Relaxed structures from a DFT study of atomic H adsorbed on Al-terminated RuAl(100) precovered with 20.5 O per nm²

They can include metastable forms and reference structures, such as a clean host or a free molecule. Learned potentials proposed many of the starting structures, and made any amorphous part.

A slab (Al48HO22Ru36), relaxed in rev-vdW-DF2 with the first 48 atoms held:
107
Lattice="10.7907 0 0 -4.1503 9.9606 0 0 0 25" pbc="T T F"
Al 0 0 6
Al 4.15 0.83 6
Al 8.3 1.66 6
Al 1.66 2.49 6
Al 5.81 3.32 6
Al -0.83 4.15 6
Al 3.32 4.98 6
Al 7.471 5.81 6
Al 0.83 6.64 6
Al 4.98 7.471 6
Al -1.66 8.3 6
Al 2.49 9.131 6
Ru 2.075 0.415 7.496
Ru 6.225 1.245 7.496
Ru -0.415 2.075 7.496
Ru 3.735 2.905 7.496
Ru 7.886 3.735 7.496
Ru 1.245 4.565 7.496
Ru 5.395 5.395 7.496
Ru -1.245 6.225 7.496
Ru 2.905 7.056 7.496
Ru 7.055 7.886 7.496
Ru 0.415 8.716 7.496
Ru 4.565 9.546 7.496
Al 0 0 8.993
Al 4.15 0.83 8.993
Al 8.3 1.66 8.993
Al 1.66 2.49 8.993
Al 5.81 3.32 8.993
Al -0.83 4.15 8.993
Al 3.32 4.98 8.993
Al 7.471 5.81 8.993
Al 0.83 6.64 8.993
Al 4.98 7.471 8.993
Al -1.66 8.3 8.993
Al 2.49 9.131 8.993
Ru 2.075 0.415 10.489
Ru 6.225 1.245 10.489
Ru -0.415 2.075 10.489
Ru 3.735 2.905 10.489
Ru 7.886 3.735 10.489
Ru 1.245 4.565 10.489
Ru 5.395 5.395 10.489
Ru -1.245 6.225 10.489
Ru 2.905 7.056 10.489
Ru 7.055 7.886 10.489
Ru 0.415 8.716 10.489
Ru 4.565 9.546 10.489
Al 4.17 0.817 11.909
Al 8.302 1.622 11.929
Al 1.63 2.511 11.922
Al -0.8 4.131 11.943
Al 3.339 4.979 11.933
Al 7.464 5.814 11.907
Al 0.865 6.654 11.929
Al 4.94 7.497 11.908
Al 2.48 9.137 11.943
Al -4.142 9.945 11.932
Al 5.77 3.311 11.952
Al -1.667 8.341 11.951
Ru -0.407 2.023 13.396
Ru 7.876 3.704 13.371
Ru 1.299 4.58 13.397
Ru 5.392 5.458 13.378
Ru -1.221 6.244 13.372
Ru 6.998 7.866 13.375
Ru 2.191 0.583 13.498
Ru 6.207 1.248 13.459
Ru 3.625 2.736 13.498
Ru 2.908 7.085 13.467
Ru 0.404 8.729 13.459
Ru 4.54 9.533 13.466
H 0.373 3.352 14.349
O 8.626 5.036 14.735
O 5.331 0.04 14.947
O 9.575 0.808 14.922
O 7.153 2.47 14.921
O 4.605 4.141 14.885
O 2.112 5.794 14.923
O 5.932 6.842 14.879
O -0.361 7.385 14.921
O -2.876 9.095 14.878
O 3.631 8.373 15.014
Al 7.237 5.956 15.579
Al 3.953 0.951 15.923
Al 5.884 3.323 15.943
Al -1.641 8.221 15.944
Al 0.108 0.042 15.998
Al 8.425 1.683 16.033
Al 3.329 4.88 16.011
Al 0.856 6.515 16.032
Al 2.37 9.209 16.125
Al 4.837 7.578 16.176
O 0.786 1.482 16.6
Al 0.6 3.208 16.575
O 2.255 3.724 16.642
O 7.037 4.529 16.615
Al -1.755 4.762 16.573
O -2.315 6.695 16.614
O 4.867 2.179 16.695
O 9.413 3.025 16.699
O -0.01 5.091 16.695
O -0.974 9.595 16.701
O 7.477 0.5 16.827
O 4.22 6.113 16.818
O 1.586 7.844 16.827
O 5.948 8.717 16.815

A slab (Al48HO22Ru36), relaxed in rev-vdW-DF2 with the first 48 atoms held:
107
Lattice="10.7907 0 0 -4.1503 9.9606 0 0 0 25" pbc="T T F"
Al 0 0 6
Al 4.15 0.83 6
Al 8.3 1.66 6
Al 1.66 2.49 6
Al 5.81 3.32 6
Al -0.83 4.15 6
Al 3.32 4.98 6
Al 7.471 5.81 6
Al 0.83 6.64 6
Al 4.98 7.471 6
Al -1.66 8.3 6
Al 2.49 9.131 6
Ru 2.075 0.415 7.496
Ru 6.225 1.245 7.496
Ru -0.415 2.075 7.496
Ru 3.735 2.905 7.496
Ru 7.886 3.735 7.496
Ru 1.245 4.565 7.496
Ru 5.395 5.395 7.496
Ru -1.245 6.225 7.496
Ru 2.905 7.056 7.496
Ru 7.055 7.886 7.496
Ru 0.415 8.716 7.496
Ru 4.565 9.546 7.496
Al 0 0 8.993
Al 4.15 0.83 8.993
Al 8.3 1.66 8.993
Al 1.66 2.49 8.993
Al 5.81 3.32 8.993
Al -0.83 4.15 8.993
Al 3.32 4.98 8.993
Al 7.471 5.81 8.993
Al 0.83 6.64 8.993
Al 4.98 7.471 8.993
Al -1.66 8.3 8.993
Al 2.49 9.131 8.993
Ru 2.075 0.415 10.489
Ru 6.225 1.245 10.489
Ru -0.415 2.075 10.489
Ru 3.735 2.905 10.489
Ru 7.886 3.735 10.489
Ru 1.245 4.565 10.489
Ru 5.395 5.395 10.489
Ru -1.245 6.225 10.489
Ru 2.905 7.056 10.489
Ru 7.055 7.886 10.489
Ru 0.415 8.716 10.489
Ru 4.565 9.546 10.489
Al 4.176 0.818 11.878
Al 8.285 1.635 11.931
Al 1.604 2.513 11.889
Al 3.38 4.968 11.95
Al 7.473 5.82 11.919
Al 0.854 6.637 11.921
Al 4.974 7.483 11.918
Al -1.69 8.338 11.946
Al 2.488 9.114 11.937
Al -4.138 9.946 11.949
Al 5.769 3.351 11.971
Al -0.812 4.116 11.956
Ru 6.186 1.236 13.433
Ru -0.449 2.012 13.403
Ru 7.866 3.708 13.413
Ru 1.308 4.549 13.367
Ru 5.457 5.512 13.431
Ru -1.22 6.233 13.385
Ru 2.905 7.014 13.448
Ru 7.04 7.891 13.412
Ru 0.386 8.707 13.411
Ru 4.538 9.524 13.442
Ru 2.204 0.646 13.461
Ru 3.586 2.718 13.47
H 0.417 3.316 14.313
O 8.685 5.034 14.833
O 4.599 4.189 14.937
O 2.087 5.69 14.939
O -0.394 7.414 14.893
O 1.238 9.888 14.857
O 9.412 0.819 14.952
O 7.039 2.457 14.956
O 6.175 6.821 14.997
O 3.745 8.257 14.991
O -2.774 9.305 14.968
Al 7.56 6.153 15.824
Al 0.646 6.259 15.944
Al 2.279 8.729 15.896
Al 0.066 0.204 15.963
Al 5.934 3.529 15.992
Al -1.447 8.523 16.023
Al 8.063 1.363 16.091
Al 3.411 5.034 16.082
Al 5.019 7.618 16.165
Al 8.947 4.135 16.476
Al 4.955 0.781 16.627
O 0.806 1.601 16.607
O -0.134 4.713 16.625
Al 0.999 3.258 16.727
O 7.165 4.649 16.695
O 6.823 0.263 16.791
O -2.198 7.137 16.754
O 1.472 7.509 16.782
O 5.815 8.972 16.834
O -0.545 9.724 16.843
O 4.344 6.23 16.872
O 5.097 2.428 16.971
O 8.913 2.53 17.014
O 2.479 3.975 17.022

A slab (Al48HO22Ru36), relaxed in rev-vdW-DF2 with the first 48 atoms held:
107
Lattice="10.7907 0 0 -4.1503 9.9606 0 0 0 25" pbc="T T F"
Al 0 0 6
Al 4.15 0.83 6
Al 8.3 1.66 6
Al 1.66 2.49 6
Al 5.81 3.32 6
Al -0.83 4.15 6
Al 3.32 4.98 6
Al 7.471 5.81 6
Al 0.83 6.64 6
Al 4.98 7.471 6
Al -1.66 8.3 6
Al 2.49 9.131 6
Ru 2.075 0.415 7.496
Ru 6.225 1.245 7.496
Ru -0.415 2.075 7.496
Ru 3.735 2.905 7.496
Ru 7.886 3.735 7.496
Ru 1.245 4.565 7.496
Ru 5.395 5.395 7.496
Ru -1.245 6.225 7.496
Ru 2.905 7.056 7.496
Ru 7.055 7.886 7.496
Ru 0.415 8.716 7.496
Ru 4.565 9.546 7.496
Al 0 0 8.993
Al 4.15 0.83 8.993
Al 8.3 1.66 8.993
Al 1.66 2.49 8.993
Al 5.81 3.32 8.993
Al -0.83 4.15 8.993
Al 3.32 4.98 8.993
Al 7.471 5.81 8.993
Al 0.83 6.64 8.993
Al 4.98 7.471 8.993
Al -1.66 8.3 8.993
Al 2.49 9.131 8.993
Ru 2.075 0.415 10.489
Ru 6.225 1.245 10.489
Ru -0.415 2.075 10.489
Ru 3.735 2.905 10.489
Ru 7.886 3.735 10.489
Ru 1.245 4.565 10.489
Ru 5.395 5.395 10.489
Ru -1.245 6.225 10.489
Ru 2.905 7.056 10.489
Ru 7.055 7.886 10.489
Ru 0.415 8.716 10.489
Ru 4.565 9.546 10.489
Al 0.005 0.024 11.949
Al 4.11 0.847 11.932
Al 8.321 1.67 11.924
Al 5.805 3.311 11.91
Al 3.326 4.995 11.914
Al 0.836 6.637 11.922
Al 5.067 7.423 11.945
Al 2.458 9.11 11.892
Al 1.636 2.521 11.952
Al -0.804 4.114 11.971
Al 7.459 5.846 11.962
Al -1.67 8.312 11.95
Ru 4.489 9.447 13.35
Ru 6.171 1.2 13.377
Ru 7.867 3.711 13.423
Ru 1.294 4.598 13.4
Ru 5.406 5.335 13.385
Ru -1.255 6.172 13.439
Ru 2.979 7.085 13.422
Ru 0.394 8.703 13.41
Ru 2.052 0.49 13.462
Ru -0.411 2.121 13.534
Ru 3.737 2.987 13.452
Ru 7.14 7.974 13.471
H 6.335 6.613 14.427
O 9.186 0.802 14.82
O 6.955 2.421 14.836
O 3.852 8.25 14.751
O 5.24 0.046 14.87
O 2.25 5.811 14.936
O -0.407 7.403 14.912
O 2.736 1.882 14.95
O 4.632 4.218 14.951
O 8.663 4.893 14.957
O -2.844 9.361 15.113
Al 1.614 3.284 15.746
Al -0.114 0.323 15.785
O 0.251 2.112 15.836
Al 4.053 1.145 15.856
Al -1.121 3.56 15.894
Al 7.458 5.926 15.938
Al 0.759 6.297 15.87
Al 5.896 3.388 16.023
Al -1.574 8.381 16.006
Al 7.859 1.297 16.055
Al 3.611 5.26 16.15
O 0.251 4.63 16.219
Al 4.31 8.333 16.562
Al 1.382 9.148 16.568
O 6.469 4.811 16.744
O -0.462 9.595 16.74
O 5.274 1.947 16.757
O 2.82 3.874 16.825
O -2.414 7.108 16.752
O 3.059 9.733 16.782
O 8.565 2.644 16.855
O 4.199 6.668 16.902
O 5.744 9.247 16.881
O 1.315 7.494 16.955

A slab (Al48HO22Ru36), relaxed in rev-vdW-DF2 with the first 48 atoms held:
107
Lattice="10.7907 0 0 -4.1503 9.9606 0 0 0 25" pbc="T T F"
Al 0 0 6
Al 4.15 0.83 6
Al 8.3 1.66 6
Al 1.66 2.49 6
Al 5.81 3.32 6
Al -0.83 4.15 6
Al 3.32 4.98 6
Al 7.471 5.81 6
Al 0.83 6.64 6
Al 4.98 7.471 6
Al -1.66 8.3 6
Al 2.49 9.131 6
Ru 2.075 0.415 7.496
Ru 6.225 1.245 7.496
Ru -0.415 2.075 7.496
Ru 3.735 2.905 7.496
Ru 7.886 3.735 7.496
Ru 1.245 4.565 7.496
Ru 5.395 5.395 7.496
Ru -1.245 6.225 7.496
Ru 2.905 7.056 7.496
Ru 7.055 7.886 7.496
Ru 0.415 8.716 7.496
Ru 4.565 9.546 7.496
Al 0 0 8.993
Al 4.15 0.83 8.993
Al 8.3 1.66 8.993
Al 1.66 2.49 8.993
Al 5.81 3.32 8.993
Al -0.83 4.15 8.993
Al 3.32 4.98 8.993
Al 7.471 5.81 8.993
Al 0.83 6.64 8.993
Al 4.98 7.471 8.993
Al -1.66 8.3 8.993
Al 2.49 9.131 8.993
Ru 2.075 0.415 10.489
Ru 6.225 1.245 10.489
Ru -0.415 2.075 10.489
Ru 3.735 2.905 10.489
Ru 7.886 3.735 10.489
Ru 1.245 4.565 10.489
Ru 5.395 5.395 10.489
Ru -1.245 6.225 10.489
Ru 2.905 7.056 10.489
Ru 7.055 7.886 10.489
Ru 0.415 8.716 10.489
Ru 4.565 9.546 10.489
Al 4.134 0.836 11.94
Al 8.292 1.618 11.88
Al 1.624 2.512 11.942
Al 5.786 3.348 11.912
Al 3.364 4.997 11.907
Al 7.497 5.786 11.95
Al 0.808 6.65 11.945
Al 4.993 7.477 11.929
Al 2.463 9.125 11.931
Al 6.635 9.954 11.926
Al -0.8 4.136 11.972
Al -1.639 8.305 11.962
Ru 6.204 1.296 13.384
Ru -0.526 1.966 13.384
Ru 7.856 3.573 13.395
Ru 1.345 4.615 13.365
Ru 2.914 7.027 13.415
Ru 7.09 7.935 13.431
Ru 4.506 9.526 13.428
Ru 2.086 0.507 13.453
Ru 3.745 2.989 13.46
Ru 5.458 5.457 13.455
Ru -1.217 6.217 13.47
Ru 0.358 8.668 13.493
H 0.48 3.275 14.166
O 5.22 0.187 14.846
O 2.817 1.882 14.938
O 6.992 2.423 14.916
O 4.678 4.246 14.946
O 8.851 4.53 14.9
O 6.311 6.764 14.943
O 3.697 8.246 14.885
O -2.855 9.236 14.915
O 9.296 0.801 14.974
O 2.168 5.758 14.959
Al 0.37 6.07 15.509
Al 7.725 5.782 15.687
Al -1.219 8.525 15.714
Al 2.149 8.886 15.717
O 0.698 7.825 15.799
Al 0.022 0.234 15.902
O -1.593 6.793 15.894
Al 1.629 3.082 15.951
Al 4.098 1.142 16.109
Al 5.979 3.475 16.105
Al 3.485 5.131 16.11
Al 5.06 7.663 16.108
Al 7.878 1.298 16.182
Al -0.999 3.342 16.15
O 0.357 1.935 16.331
O 0.307 4.503 16.364
O 6.765 4.853 16.735
O 6.029 8.89 16.796
O -0.995 9.838 16.785
O 3.002 9.853 16.815
O 5.251 2.139 16.86
O 2.876 3.743 16.89
O 4.098 6.504 16.883
O 8.56 2.599 17.048

A slab (Al48O22Ru36), relaxed in rev-vdW-DF2 with the first 48 atoms held:
106
Lattice="10.7907 0 0 -4.1503 9.9606 0 0 0 25" pbc="T T F"
Al 0 0 6
Al 4.15 0.83 6
Al 8.3 1.66 6
Al 1.66 2.49 6
Al 5.81 3.32 6
Al -0.83 4.15 6
Al 3.32 4.98 6
Al 7.471 5.81 6
Al 0.83 6.64 6
Al 4.98 7.471 6
Al -1.66 8.3 6
Al 2.49 9.131 6
Ru 2.075 0.415 7.496
Ru 6.225 1.245 7.496
Ru -0.415 2.075 7.496
Ru 3.735 2.905 7.496
Ru 7.886 3.735 7.496
Ru 1.245 4.565 7.496
Ru 5.395 5.395 7.496
Ru -1.245 6.225 7.496
Ru 2.905 7.056 7.496
Ru 7.055 7.886 7.496
Ru 0.415 8.716 7.496
Ru 4.565 9.546 7.496
Al 0 0 8.993
Al 4.15 0.83 8.993
Al 8.3 1.66 8.993
Al 1.66 2.49 8.993
Al 5.81 3.32 8.993
Al -0.83 4.15 8.993
Al 3.32 4.98 8.993
Al 7.471 5.81 8.993
Al 0.83 6.64 8.993
Al 4.98 7.471 8.993
Al -1.66 8.3 8.993
Al 2.49 9.131 8.993
Ru 2.075 0.415 10.489
Ru 6.225 1.245 10.489
Ru -0.415 2.075 10.489
Ru 3.735 2.905 10.489
Ru 7.886 3.735 10.489
Ru 1.245 4.565 10.489
Ru 5.395 5.395 10.489
Ru -1.245 6.225 10.489
Ru 2.905 7.056 10.489
Ru 7.055 7.886 10.489
Ru 0.415 8.716 10.489
Ru 4.565 9.546 10.489
Al 10.777 0.019 11.948
Al 4.153 0.826 11.933
Al 8.333 1.629 11.91
Al 1.642 2.507 11.943
Al 5.796 3.352 11.901
Al 3.346 5.003 11.916
Al 7.487 5.789 11.937
Al 0.827 6.644 11.927
Al 5 7.455 11.913
Al -1.645 8.305 11.94
Al 2.429 9.132 11.921
Al -0.813 4.111 11.984
Ru 2.113 0.477 13.425
Ru 6.218 1.314 13.377
Ru 3.766 2.99 13.433
Ru 7.847 3.603 13.384
Ru 1.296 4.575 13.364
Ru -1.197 6.231 13.419
Ru 2.906 7.048 13.395
Ru 7.095 7.927 13.425
Ru 4.446 9.45 13.38
Ru -0.421 2.053 13.528
Ru 5.454 5.461 13.452
Ru 0.332 8.633 13.494
O 5.213 0.19 14.832
O 9.201 0.762 14.851
O 2.875 1.835 14.869
O 6.989 2.462 14.925
O 4.666 4.264 14.938
O 8.775 4.671 14.862
O 2.136 5.776 14.923
O 3.656 8.241 14.903
O -2.824 9.216 14.902
O 6.299 6.773 14.956
Al 0.338 6.128 15.498
Al 1.64 3.154 15.645
Al -0.034 0.204 15.721
Al 2.127 8.918 15.727
O 0.301 1.991 15.764
Al 7.704 5.86 15.777
Al -1.225 8.53 15.807
O 0.682 7.857 15.854
Al -1.055 3.443 15.958
Al 4.095 1.17 16.114
Al 5.955 3.506 16.091
Al 3.443 5.131 16.09
O -1.624 6.833 16.073
Al 5.024 7.668 16.099
Al 7.874 1.327 16.162
O 0.287 4.521 16.253
O 5.982 8.942 16.73
O 2.802 3.7 16.773
O 6.773 4.842 16.767
O -1.009 9.891 16.813
O 2.997 9.888 16.81
O 5.252 2.166 16.862
O 4.092 6.481 16.88
O 8.701 2.57 16.981
